Relaxed surfaces of CsOs12Si10As2 (P4/mmm)

Miller indices refer to the conventional cell with roughly a = 4.1 Å, c = 22.2 Å. A slab's termination, or an adsorbate's site, needn't be the most stable one. Unless it was free, the lattice is the bulk crystal's, which may come from another functional.

A (001) slab (4 As, 2 Cs, 24 Os and 20 Si atoms), relaxed in r2SCAN:
50
Lattice="5.8442 0 0 0 5.8442 0 0 0 38.5463" pbc="T T F"
Cs 2.922 0 8.511
As 0 0 10.438
As 2.922 2.922 10.438
Os 1.46 1.462 11.985
Os 4.385 1.462 11.985
Os 1.46 4.382 11.985
Os 4.385 4.382 11.985
Si 2.922 0 13.217
Si 0 2.922 13.223
Si 0 0 13.392
Si 2.922 2.922 13.392
Os 1.461 1.461 14.888
Os 4.383 1.461 14.888
Os 1.461 4.383 14.888
Os 4.383 4.383 14.888
Si 0 0 16.318
Si 2.922 0 16.297
Si 0 2.922 16.297
Si 2.922 2.922 16.318
Os 1.461 1.461 17.81
Os 4.383 1.461 17.81
Os 1.461 4.383 17.81
Os 4.383 4.383 17.81
Si 0 0 19.273
Si 2.922 0 19.273
Si 0 2.922 19.273
Si 2.922 2.922 19.273
Os 1.461 1.461 20.736
Os 4.383 1.461 20.736
Os 1.461 4.383 20.736
Os 4.383 4.383 20.736
Si 0 0 22.229
Si 2.922 0 22.249
Si 0 2.922 22.249
Si 2.922 2.922 22.229
Os 1.461 1.461 23.658
Os 4.383 1.461 23.658
Os 1.461 4.383 23.658
Os 4.383 4.383 23.658
Si 0 0 25.155
Si 2.922 2.922 25.155
Si 2.922 0 25.323
Si 0 2.922 25.329
Os 1.462 1.46 26.562
Os 4.382 1.46 26.562
Os 1.462 4.385 26.562
Os 4.382 4.385 26.562
As 0 0 28.108
As 2.922 2.922 28.108
Cs 0 2.922 30.036

A (101) slab (6 As, 3 Cs, 36 Os and 30 Si atoms), relaxed in r2SCAN with the first 31 atoms held:
75
Lattice="4.1325 0 0 0 22.5482 0 0 0 29.4884" pbc="T T F"
Os 2.066 2.795 12.36
Si 2.066 14.706 12.479
Si 0 4.261 12.634
Os 0 16.345 12.785
Os 2.066 5.65 12.893
Si 2.066 17.73 13.043
As 0 7.156 13.173
Os 0 19.217 13.32
Si 2.066 20.655 13.588
Os 0 22.093 13.856
As 0 11.605 14.003
Si 2.066 1.032 14.133
Os 2.066 13.112 14.284
Os 0 2.417 14.392
Si 0 14.5 14.543
Si 2.066 4.055 14.697
Os 2.066 15.966 14.816
Os 0 5.271 14.924
Si 0 17.373 15.078
Os 2.066 18.838 15.351
Cs 2.066 9.002 15.619
Si 0 20.276 15.619
Os 2.066 21.714 15.887
Si 0 0.631 16.161
Os 0 12.733 16.315
Os 2.066 2.038 16.423
Si 2.066 13.949 16.542
Si 0 3.504 16.696
Os 0 15.587 16.847
Os 2.066 4.892 16.955
Si 2.066 16.972 17.105
Os 0 14.483 8.37
Si 2.066 15.723 8.408
Os 0 17.226 8.813
Si 2.066 18.65 8.941
Os 0 20.049 9.336
Si 2.066 21.474 9.419
Os 0 0.3 9.861
As 0 12.495 9.861
Si 2.066 1.743 9.997
Os 2.066 13.951 10.2
Os 0 3.136 10.379
Si 0 15.394 10.523
Si 2.066 4.696 10.577
Os 2.066 16.789 10.79
Os 0 5.899 11
Si 0 18.228 11.006
Cs 2.066 9.833 11.321
Os 2.066 19.625 11.332
Si 0 21.075 11.541
Os 2.066 22.485 11.867
Si 0 1.389 12.067
Os 0 13.492 12.236
As 0 6.377 17.288
Os 0 18.462 17.348
Si 2.066 19.851 17.663
Os 0 21.33 17.883
Si 2.066 0.205 18.197
As 0 11.065 18.268
Os 2.066 12.472 18.35
Os 0 1.671 18.453
Si 2.066 3.23 18.656
Si 0 13.82 18.776
Os 2.066 15.19 18.806
Os 0 4.537 18.974
Si 0 16.569 19.207
Os 2.066 18.013 19.321
Si 0 19.421 19.737
Cs 2.066 7.909 19.925
Os 2.066 20.855 19.859
Si 0 22.205 20.312
Os 2.066 1.037 20.44
Os 2.066 3.694 20.916
Si 0 2.238 20.974
As 0 4.956 21.404

A (100) slab (6 As, 3 Cs, 36 Os and 30 Si atoms), relaxed in r2SCAN with the first 25 atoms held:
75
Lattice="4.1325 0 0 0 22.1663 0 0 0 26.7112" pbc="T T F"
Si 0 0 12.322
Os 2.066 1.463 12.322
Si 0 2.954 12.322
Os 2.066 4.384 12.322
Si 0 5.876 12.322
Os 2.066 7.288 12.322
As 0 8.82 12.322
As 0 13.346 12.322
Os 2.066 14.878 12.322
Si 0 16.291 12.322
Os 2.066 17.782 12.322
Si 0 19.213 12.322
Os 2.066 20.704 12.322
Si 2.066 0 14.389
Os 0 1.463 14.389
Si 2.066 2.975 14.389
Os 0 4.384 14.389
Si 2.066 6.051 14.389
Os 0 7.288 14.389
Cs 2.066 11.083 14.389
Os 0 14.878 14.389
Si 2.066 16.115 14.389
Os 0 17.782 14.389
Si 2.066 19.191 14.389
Os 0 20.704 14.389
Si 0 5.512 7.92
Si 0 16.654 7.92
As 0 8.249 7.987
As 0 13.917 7.987
Si 0 0 8.115
Si 0 2.845 8.088
Si 0 19.321 8.088
Os 2.066 4.237 8.221
Os 2.066 6.938 8.226
Os 2.066 15.228 8.226
Os 2.066 17.929 8.221
Os 2.066 1.433 8.266
Os 2.066 20.733 8.266
Cs 2.066 11.083 9.804
Si 2.066 0 10.244
Si 2.066 2.94 10.248
Si 2.066 19.227 10.248
Os 0 1.463 10.291
Os 0 4.407 10.272
Si 2.066 5.978 10.331
Os 0 7.33 10.291
Os 0 14.837 10.291
Si 2.066 16.188 10.331
Os 0 17.76 10.272
Os 0 20.703 10.291
Os 2.066 1.455 16.418
Os 2.066 4.351 16.416
Si 0 5.76 16.433
Si 0 16.406 16.433
Os 2.066 17.815 16.416
Os 2.066 20.712 16.418
Si 0 0 16.481
Si 0 2.893 16.481
Os 2.066 7.259 16.474
As 0 8.785 16.492
As 0 13.381 16.492
Os 2.066 14.907 16.474
Si 0 19.273 16.481
Os 0 7.113 18.345
Os 0 15.054 18.345
Os 0 4.291 18.449
Os 0 17.875 18.449
Os 0 1.423 18.457
Os 0 20.744 18.457
Si 2.066 0 18.637
Si 2.066 2.87 18.589
Si 2.066 5.862 18.555
Cs 2.066 11.083 18.612
Si 2.066 16.304 18.555
Si 2.066 19.296 18.589

A (201) slab (10 As, 5 Cs, 60 Os and 50 Si atoms), relaxed in r2SCAN with the first 46 atoms held:
125
Lattice="4.1325 0 0 0 44.5248 0 0 0 26.4566" pbc="T T F"
Si 0 2.557 11.34
Si 2.066 24.841 11.342
Os 2.066 3.982 11.473
Os 0 26.244 11.473
Si 0 5.467 11.611
Si 2.066 27.904 11.628
Os 2.066 6.873 11.742
Os 0 29.135 11.742
As 0 8.399 11.885
Cs 2.066 32.914 12.095
As 0 12.905 12.305
Os 2.066 14.431 12.447
Os 0 36.693 12.447
Si 0 15.837 12.578
Si 2.066 37.925 12.562
Os 2.066 17.322 12.716
Os 0 39.584 12.716
Si 0 18.746 12.849
Si 2.066 40.987 12.847
Os 2.066 20.231 12.988
Os 0 42.493 12.988
Si 0 21.687 13.123
Si 2.066 43.949 13.123
Os 0 0.881 13.259
Os 2.066 23.143 13.259
Si 2.066 2.387 13.399
Si 0 24.628 13.397
Os 0 3.79 13.53
Os 2.066 26.053 13.53
Si 2.066 5.45 13.685
Si 0 27.537 13.669
Os 0 6.681 13.8
Os 2.066 28.943 13.8
As 0 30.469 13.942
Cs 2.066 10.46 14.152
As 0 34.976 14.362
Os 0 14.239 14.504
Os 2.066 36.501 14.504
Si 2.066 15.47 14.619
Si 0 37.907 14.635
Os 0 17.13 14.774
Os 2.066 39.392 14.774
Si 2.066 18.533 14.904
Si 0 40.817 14.906
Os 0 20.039 15.045
Os 2.066 42.301 15.045
As 0 13.931 8.048
Si 0 16.687 8.204
Os 2.066 15.23 8.395
Si 2.066 38.536 8.437
Os 0 37.297 8.508
Os 2.066 17.922 8.63
Si 0 19.312 8.623
Os 0 40.087 8.688
Si 2.066 41.525 8.678
Os 2.066 20.694 8.948
Si 0 22.131 8.941
Os 0 42.952 8.942
Si 2.066 44.379 8.899
Os 0 1.261 9.217
Si 2.066 2.703 9.218
Os 2.066 23.564 9.222
Si 0 24.995 9.203
Si 0 27.728 9.345
Os 0 4.124 9.478
Si 2.066 5.705 9.529
Os 2.066 26.398 9.464
As 0 30.443 9.586
Cs 2.066 11.047 9.728
Os 2.066 29.127 9.664
Os 0 6.944 9.832
As 0 35.464 10.195
Os 0 14.564 10.421
Os 2.066 36.934 10.378
Si 2.066 15.913 10.595
Si 0 38.42 10.553
Os 0 17.485 10.664
Os 2.066 39.817 10.7
Si 2.066 18.974 10.78
Si 0 41.291 10.768
Os 0 20.424 10.961
Si 2.066 21.912 11.049
Os 2.066 42.706 10.969
Si 0 44.175 11.044
Os 2.066 1.096 11.249
Os 0 23.338 11.233
Si 2.066 21.448 15.21
Si 0 43.729 15.215
Os 2.066 0.696 15.284
Os 0 22.951 15.291
Si 0 2.098 15.476
Os 2.066 3.598 15.532
Si 2.066 24.389 15.468
Os 0 25.894 15.581
Si 2.066 27.457 15.649
Si 0 4.967 15.697
Os 0 28.811 15.829
Os 2.066 6.477 15.876
As 0 7.982 16.018
Os 0 36.428 16.414
Cs 2.066 32.317 16.518
As 0 12.732 16.581
Os 2.066 14.156 16.554
Si 2.066 37.662 16.72
Si 0 15.527 16.841
Os 2.066 16.903 16.759
Os 0 39.245 16.771
Si 0 18.315 17.037
Os 2.066 19.765 17.035
Si 2.066 40.665 17.035
Os 0 42.11 17.049
Os 0 0.432 17.309
Si 0 21.216 17.314
Os 2.066 22.656 17.304
Si 2.066 43.526 17.356
Si 2.066 1.858 17.583
Os 0 3.288 17.553
Si 0 24.038 17.632
Os 2.066 25.428 17.617
Os 0 6.134 17.717
Si 2.066 4.864 17.8
Os 2.066 28.124 17.851
Si 0 26.665 18.045
Cs 2.066 10.029 18.248
As 0 29.426 18.201

A (201) slab (10 As, 5 Cs, 60 Os and 50 Si atoms), relaxed in r2SCAN with the first 52 atoms held:
125
Lattice="4.1325 0 0 0 44.5248 0 0 0 28.1616" pbc="T T F"
As 0 8.399 11.885
Cs 2.066 32.914 12.095
As 0 12.905 12.305
Os 2.066 14.431 12.447
Os 0 36.693 12.447
Si 0 15.837 12.578
Si 2.066 37.925 12.562
Os 2.066 17.322 12.716
Os 0 39.584 12.716
Si 0 18.746 12.849
Si 2.066 40.987 12.847
Os 2.066 20.231 12.988
Os 0 42.493 12.988
Si 0 21.687 13.123
Si 2.066 43.949 13.123
Os 0 0.881 13.259
Os 2.066 23.143 13.259
Si 2.066 2.387 13.399
Si 0 24.628 13.397
Os 0 3.79 13.53
Os 2.066 26.053 13.53
Si 2.066 5.45 13.685
Si 0 27.537 13.669
Os 0 6.681 13.8
Os 2.066 28.943 13.8
As 0 30.469 13.942
Cs 2.066 10.46 14.152
As 0 34.976 14.362
Os 0 14.239 14.504
Os 2.066 36.501 14.504
Si 2.066 15.47 14.619
Si 0 37.907 14.635
Os 0 17.13 14.774
Os 2.066 39.392 14.774
Si 2.066 18.533 14.904
Si 0 40.817 14.906
Os 0 20.039 15.045
Os 2.066 42.301 15.045
Si 2.066 21.495 15.181
Si 0 43.758 15.181
Os 2.066 0.689 15.316
Os 0 22.952 15.316
Si 0 2.174 15.455
Si 2.066 24.458 15.457
Os 2.066 3.598 15.588
Os 0 25.861 15.588
Si 0 5.083 15.726
Si 2.066 27.52 15.742
Os 2.066 6.489 15.857
Os 0 28.752 15.857
As 0 8.015 15.999
Cs 2.066 32.531 16.209
As 0 13.729 8.045
Si 0 16.453 8.318
Os 2.066 15.042 8.405
Os 2.066 17.753 8.678
Si 0 19.169 8.662
Os 2.066 20.583 8.947
Si 0 22.036 8.929
Si 0 24.866 9.148
Os 2.066 23.448 9.209
Si 0 27.524 9.217
Os 2.066 26.237 9.408
As 0 30.233 9.557
Os 2.066 28.918 9.679
Cs 2.066 11.062 9.845
As 0 35.892 10.081
Si 0 38.639 10.328
Os 0 14.635 10.405
Os 2.066 37.195 10.391
Si 2.066 15.936 10.564
Os 0 17.532 10.702
Os 2.066 39.926 10.702
Si 0 41.34 10.699
Si 2.066 18.949 10.786
Os 0 20.437 10.965
Si 2.066 21.866 11.047
Os 2.066 42.766 11.007
Si 0 44.227 11.002
Os 0 23.343 11.237
Os 2.066 1.166 11.285
Si 0 2.638 11.261
Si 2.066 24.796 11.326
Si 0 5.475 11.493
Os 0 26.279 11.482
Os 2.066 4.069 11.57
Si 2.066 27.823 11.708
Os 2.066 6.859 11.788
Os 0 29.181 11.783
Os 0 36.435 16.419
As 0 12.55 16.458
Os 2.066 14.069 16.585
Si 0 15.565 16.68
Si 2.066 37.663 16.72
Os 2.066 16.968 16.795
Os 0 39.255 16.772
Si 0 18.415 16.994
Si 2.066 40.662 17.043
Os 0 42.115 17.034
Os 2.066 19.85 17.065
Os 0 0.443 17.303
Si 0 21.294 17.262
Os 2.066 22.746 17.335
Si 2.066 43.531 17.347
Si 0 24.172 17.531
Si 2.066 1.88 17.581
Os 0 3.317 17.57
Os 2.066 25.626 17.606
Si 0 27.036 17.747
Si 2.066 4.911 17.804
Os 0 6.181 17.751
Os 2.066 28.508 17.928
As 0 29.994 18.106
Cs 2.066 10.081 18.363
Os 0 14.044 18.459
Si 2.066 15.271 18.787
Os 0 16.843 18.823
Si 2.066 18.243 19.097
Os 0 19.696 19.099
Si 2.066 21.095 19.412
Os 0 22.526 19.364
Si 2.066 23.952 19.625
Os 0 25.385 19.619
Os 0 28.168 19.793
Si 2.066 26.921 19.875

A (102) slab (6 As, 3 Cs, 36 Os and 30 Si atoms), relaxed in r2SCAN with the first 44 atoms held:
75
Lattice="4.1325 0 0 0 23.657 0 0 0 31.6878" pbc="T T F"
Si 2.066 12.934 12.494
Si 0 19.326 12.672
Si 2.066 2.06 12.85
Os 0 14.496 13.076
Os 2.066 20.696 13.183
Os 0 3.219 13.282
As 0 9.618 13.463
Si 2.066 15.816 13.569
Si 0 22.093 13.704
Os 2.066 11.053 13.998
Os 0 17.233 14.097
Os 2.066 23.434 14.204
Si 0 12.377 14.491
Cs 2.066 6.775 14.608
Si 2.066 18.604 14.608
Si 0 1.174 14.725
Os 2.066 13.774 15.012
Os 0 19.974 15.119
Os 2.066 2.497 15.218
Si 0 15.115 15.512
Si 2.066 21.392 15.648
As 0 3.933 15.754
Os 0 10.332 15.934
Os 2.066 16.512 16.033
Os 0 22.712 16.14
Si 2.066 11.49 16.366
Si 0 17.882 16.544
Si 2.066 0.617 16.722
Os 0 13.052 16.948
Os 2.066 19.252 17.055
Os 0 1.776 17.154
As 0 8.174 17.335
Si 2.066 14.372 17.441
Si 0 20.649 17.576
Os 2.066 9.61 17.87
Os 0 15.79 17.969
Os 2.066 21.99 18.076
Si 0 10.933 18.364
Cs 2.066 5.332 18.48
Si 2.066 17.16 18.48
Si 0 23.388 18.597
Os 2.066 12.33 18.885
Os 0 18.531 18.991
Os 2.066 1.054 19.09
Os 0 13.44 8.399
Si 2.066 14.642 8.678
Os 0 16.072 9.318
As 0 11.266 9.56
Si 2.066 17.454 9.672
Os 2.066 12.571 10.124
Os 0 18.752 10.323
Si 2.066 20.138 10.65
Si 0 13.96 10.68
Os 2.066 15.257 11.179
Os 0 21.429 11.329
Si 0 16.652 11.644
Si 2.066 22.831 11.724
Os 0 11.773 12.053
Os 2.066 17.955 12.207
Os 0 0.506 12.347
Si 0 13.604 19.478
Si 2.066 19.885 19.517
As 0 2.483 19.685
Os 2.066 15.012 19.814
Os 0 21.272 20.029
Si 0 16.303 20.467
Si 2.066 22.796 20.472
Os 2.066 17.691 20.834
Os 0 0.343 21.024
Si 0 18.915 21.53
Os 2.066 20.239 21.876
Cs 2.066 3.023 22.639
Si 0 21.335 22.608
Os 2.066 22.75 22.777
As 0 0.257 23.487

A (111) slab (8 As, 4 Cs, 48 Os and 40 Si atoms), relaxed in r2SCAN with the first 40 atoms held:
100
Lattice="5.8442 0 0 2.9221 22.3581 0 0 0 29.5269" pbc="T T F"
Si 5.844 5.062 12.623
Si 2.922 5.235 12.646
Os 4.383 17.056 12.73
Os 7.305 17.056 12.73
As 5.844 7.981 13.008
Os 4.383 19.953 13.112
Os 7.305 19.953 13.112
Cs 2.922 10.224 13.303
Os 1.461 0.495 13.495
Os 4.383 0.495 13.495
As 5.844 12.468 13.599
Os 1.461 3.392 13.877
Os 4.383 3.392 13.877
Si 2.922 15.213 13.961
Si 5.844 15.387 13.984
Os 1.461 6.271 14.256
Os 4.383 6.271 14.256
Si 2.922 18.262 14.363
Si 5.844 18.284 14.366
Si 2.922 21.212 14.752
Si 5.844 21.212 14.752
Si 2.922 1.782 15.138
Si 5.844 1.804 15.141
Os 4.383 13.796 15.248
Os 7.305 13.796 15.248
Si 2.922 4.68 15.52
Si 5.844 4.853 15.543
Os 4.383 16.675 15.627
Os 7.305 16.675 15.627
As 2.922 7.599 15.905
Os 4.383 19.571 16.009
Os 7.305 19.571 16.009
Cs 5.844 9.842 16.201
Os 1.461 0.113 16.392
Os 4.383 0.113 16.392
As 2.922 12.086 16.496
Os 1.461 3.01 16.774
Os 4.383 3.01 16.774
Si 5.844 14.831 16.858
Si 2.922 15.005 16.881
Si 5.844 15.958 8.509
Si 2.922 21.979 9.247
Os 4.178 14.596 9.6
Os 7.511 14.596 9.6
Cs 5.844 10.581 9.794
Os 4.419 17.42 9.922
Os 7.27 17.42 9.922
As 2.922 7.798 9.991
Os 4.406 20.348 10.295
Os 7.282 20.348 10.295
Os 1.476 0.935 10.681
Os 4.368 0.935 10.681
As 2.922 12.687 10.864
Si 5.844 15.709 11.075
Si 2.922 15.949 11.08
Os 1.48 3.899 11.151
Os 4.364 3.899 11.151
Si 2.922 18.768 11.341
Os 1.393 6.664 11.395
Os 4.451 6.664 11.395
Si 5.844 18.668 11.395
Si 5.844 21.654 11.742
Si 2.922 21.631 11.805
Si 5.844 2.21 12.078
Si 2.922 2.249 12.165
Os 4.405 14.184 12.307
Os 7.283 14.184 12.307
Os 1.45 5.905 17.098
Os 4.395 5.905 17.098
Si 2.922 17.834 17.29
Si 5.844 17.898 17.298
Si 5.844 20.815 17.611
Si 2.922 20.795 17.716
Si 5.844 1.386 18.033
Si 2.922 1.356 18.098
Os 4.393 13.335 18.079
Os 7.295 13.335 18.079
Si 2.922 4.449 18.345
Si 5.844 4.251 18.409
Os 4.377 16.223 18.502
Os 7.312 16.223 18.502
As 5.844 7.359 18.756
Os 4.392 19.146 18.88
Os 7.296 19.146 18.88
As 5.844 11.896 19.254
Os 4.391 22.068 19.266
Os 7.298 22.068 19.266
Si 2.922 14.452 19.541
Cs 2.922 9.515 19.687
Os 1.465 2.605 19.75
Os 4.379 2.605 19.75
Os 1.43 5.558 19.863
Os 4.415 5.558 19.863
Si 2.922 17.546 20.004
Si 5.844 17.453 20.028
Si 5.844 20.44 20.341
Si 5.844 0.925 20.758
Si 2.922 0.89 20.987
Si 2.922 4.137 21.073
Si 5.844 4.161 21.081
